Relaxed surfaces of Sc11Ni8Bi11 (C2)

Miller indices refer to the conventional cell with roughly a = 22.1 Å, b = 6.1 Å, c = 9.7 Å, beta = 105.3°. A slab's termination, or an adsorbate's site, needn't be the most stable one. Unless it was free, the lattice is the bulk crystal's, which may come from another functional.

A (001) slab with C added as an adsorbate (11 Bi, 1 C, 8 Ni and 11 Sc atoms), relaxed in r2SCAN+rVV10 with the first 20 atoms held:
31
Lattice="6.1538 0 0 3.0769 11.1044 0 0 0 25.1109" pbc="T T F"
Bi 4.437 0.447 6.103
Sc 1.351 0.356 6.52
Bi 4.632 8.893 7.826
Sc 7.708 9.097 7.912
Ni 3.053 0.021 8.41
Sc 4.629 2.078 8.714
Bi 1.544 2.286 8.677
Ni 3.139 4.281 9.321
Bi 7.707 6.405 9.423
Sc 4.647 6.473 9.608
Ni 3.078 8.581 10.01
Sc 4.637 10.747 10.47
Bi 7.715 10.699 10.494
Ni 6.19 1.723 10.886
Sc 1.678 3.877 11.305
Bi 4.775 3.877 11.305
Ni 6.19 6.031 11.725
Sc 7.714 8.112 12.141
Bi 4.638 8.16 12.117
Ni 6.154 10.278 12.601
Sc 4.642 1.287 13.004
Bi 1.55 1.365 13.182
Ni 3.146 3.453 13.282
Bi 1.58 5.464 13.907
Sc 4.733 5.672 13.979
Ni 3.128 7.674 14.347
Sc 4.708 9.787 14.727
Bi 7.774 9.967 14.81
C 4.904 7.665 15.134
Sc 6.831 7.429 15.877
Bi 3.742 6.473 16.734

A (001) slab (11 Bi, 8 Ni and 11 Sc atoms), relaxed in r2SCAN+rVV10 with the first 20 atoms held:
30
Lattice="6.1538 0 0 3.0769 11.1044 0 0 0 25.1109" pbc="T T F"
Bi 4.437 0.447 6.103
Sc 1.351 0.356 6.52
Bi 4.632 8.893 7.826
Sc 7.708 9.097 7.912
Ni 3.053 0.021 8.41
Sc 4.629 2.078 8.714
Bi 1.544 2.286 8.677
Ni 3.139 4.281 9.321
Bi 7.707 6.405 9.423
Sc 4.647 6.473 9.608
Ni 3.078 8.581 10.01
Sc 4.637 10.747 10.47
Bi 7.715 10.699 10.494
Ni 6.19 1.723 10.886
Sc 1.678 3.877 11.305
Bi 4.775 3.877 11.305
Ni 6.19 6.031 11.725
Sc 7.714 8.112 12.141
Bi 4.638 8.16 12.117
Ni 6.154 10.278 12.601
Sc 4.648 1.282 13.003
Bi 1.553 1.35 13.189
Ni 3.141 3.472 13.29
Bi 1.543 5.465 13.934
Sc 4.628 5.674 13.897
Ni 3.05 7.734 14.201
Sc 4.631 9.761 14.702
Bi 7.707 9.966 14.786
Sc 7.504 7.395 16.089
Bi 4.433 7.301 16.508
